Relaxed structures: Fm-3m Au(110) on Fm-3m Rb2PbCl6(110)

6 cells of Au(110) on 1 of Rb2PbCl6(110), with [1-1-1] along [1-10]; the film is strained by +0.7% and +0.7% in the plane and −0.9% along its normal. The learned potential PET-MAD placed the film on the substrate, for up to three pairs of terminations. DFT then relaxed up to 6 Å on each side of the interface, with the rest of the substrate held and the rest of the film rigid, and the same atoms of each slab alone.

The interface (Au48Cl42Pb7Rb14), relaxed in r2SCAN+rVV10:
111
Lattice="7.1708 0 0 0 10.141 0 0 0 50.4" pbc="T T F"
Cl 5.288 0.001 6.773
Cl 1.875 10.137 6.776
Pb 7.167 -0.001 8.426
Cl 0 2.538 8.53
Cl 7.161 7.599 8.532
Rb 3.583 2.333 8.719
Rb 3.583 7.805 8.715
Cl 5.423 0.001 10.318
Cl 1.818 5.074 10.264
Cl 5.345 5.066 10.259
Cl 1.743 10.139 10.317
Cl 3.578 2.534 12.121
Rb 7.17 2.511 12.099
Pb 3.586 5.071 12.098
Rb 0.001 7.626 12.099
Cl 3.59 7.607 12.12
Cl 1.791 0 13.891
Cl 5.379 0 13.891
Cl 1.794 5.071 13.888
Cl 5.377 5.071 13.888
Pb 0 0 15.682
Cl 0 2.533 15.682
Rb 3.585 2.535 15.682
Cl 0 7.608 15.682
Rb 3.585 7.606 15.682
Cl 1.791 0 17.474
Cl 5.379 0 17.474
Cl 1.794 5.071 17.476
Cl 5.377 5.071 17.476
Rb 0 2.535 19.268
Cl 3.585 2.537 19.268
Pb 3.585 5.071 19.268
Rb 0 7.606 19.268
Cl 3.585 7.604 19.268
Cl 1.791 0 21.062
Cl 5.379 0 21.062
Cl 1.794 5.071 21.059
Cl 5.377 5.071 21.059
Pb 0 0 22.853
Cl 0 2.533 22.853
Rb 3.585 2.535 22.853
Cl 0 7.608 22.853
Rb 3.585 7.606 22.853
Cl 1.791 0 24.644
Cl 5.379 0 24.644
Cl 1.794 5.071 24.647
Cl 5.377 5.071 24.647
Rb 0.006 2.47 26.368
Cl 3.584 2.499 26.441
Pb 3.584 5.07 26.445
Cl 3.591 7.643 26.431
Rb -0.001 7.666 26.364
Cl 1.744 5.073 28.273
Cl 5.412 5.071 28.285
Cl 1.656 10.138 28.617
Cl 5.412 0.011 28.728
Rb 3.613 2.576 29.715
Rb 3.612 7.578 29.693
Pb 0.005 0.001 30.678
Cl 6.807 2.838 31.235
Cl 6.792 7.301 31.229
Cl 3.201 5.093 31.7
Cl 3.295 10.13 31.679
Au 6.817 2.523 33.691
Au 1.999 4.2 33.75
Au 4.48 5.895 33.743
Au 6.835 7.577 33.686
Au 4.467 0.839 33.78
Au 2.021 9.257 33.77
Au 2.032 1.691 35.018
Au 4.429 3.345 35.03
Au 6.823 5.052 35.03
Au 2.05 6.755 35.032
Au 4.45 8.404 35.022
Au 6.832 10.119 34.994
Au 4.443 0.815 36.536
Au 6.82 2.506 36.484
Au 2.033 4.21 36.522
Au 4.448 5.888 36.52
Au 6.836 7.594 36.482
Au 2.048 9.286 36.535
Au 2.044 1.673 37.919
Au 4.435 3.361 37.921
Au 6.827 5.05 37.931
Au 2.05 6.739 37.922
Au 4.444 8.426 37.92
Au 6.829 10.12 37.925
Au 4.438 0.824 39.369
Au 6.828 2.514 39.369
Au 2.048 4.204 39.369
Au 4.438 5.895 39.369
Au 6.828 7.585 39.369
Au 2.048 9.275 39.369
Au 2.049 1.669 40.763
Au 4.439 3.359 40.763
Au 6.829 5.049 40.763
Au 2.049 6.739 40.763
Au 4.439 8.43 40.763
Au 6.829 10.12 40.763
Au 4.436 0.817 42.347
Au 6.826 2.507 42.347
Au 2.046 4.197 42.347
Au 4.436 5.888 42.347
Au 6.826 7.578 42.347
Au 2.046 9.268 42.347
Au 2.046 1.661 43.578
Au 4.436 3.351 43.578
Au 6.827 5.041 43.578
Au 2.046 6.731 43.578
Au 4.436 8.421 43.578
Au 6.827 10.111 43.578

The strained slab of Fm-3m Au(110) alone (Au48), relaxed in r2SCAN+rVV10:
48
Lattice="7.1708 0 0 0 10.141 0 0 0 23.04" pbc="T T F"
Au 4.432 0.823 6.577
Au 6.822 2.513 6.577
Au 2.042 4.201 6.577
Au 4.434 5.892 6.577
Au 6.826 7.579 6.577
Au 2.046 9.269 6.577
Au 2.042 1.665 7.816
Au 4.432 3.357 7.818
Au 6.824 5.046 7.819
Au 2.045 6.735 7.818
Au 4.437 8.427 7.816
Au 6.825 10.117 7.811
Au 4.436 0.821 9.396
Au 6.825 2.511 9.396
Au 2.045 4.202 9.396
Au 4.436 5.892 9.396
Au 6.827 7.584 9.396
Au 2.046 9.273 9.396
Au 2.046 1.668 10.767
Au 4.436 3.357 10.767
Au 6.826 5.048 10.767
Au 2.046 6.739 10.768
Au 4.437 8.428 10.767
Au 6.827 10.119 10.766
Au 4.436 0.823 12.259
Au 6.827 2.513 12.259
Au 2.046 4.204 12.259
Au 4.436 5.894 12.259
Au 6.827 7.584 12.259
Au 2.046 9.274 12.259
Au 2.047 1.668 13.652
Au 4.437 3.358 13.652
Au 6.828 5.048 13.652
Au 2.047 6.738 13.652
Au 4.437 8.429 13.652
Au 6.828 10.119 13.652
Au 4.434 0.816 15.236
Au 6.824 2.506 15.236
Au 2.044 4.197 15.236
Au 4.434 5.887 15.236
Au 6.824 7.577 15.236
Au 2.044 9.267 15.236
Au 2.044 1.66 16.467
Au 4.435 3.35 16.467
Au 6.825 5.04 16.467
Au 2.044 6.73 16.467
Au 4.435 8.42 16.467
Au 6.825 10.111 16.467
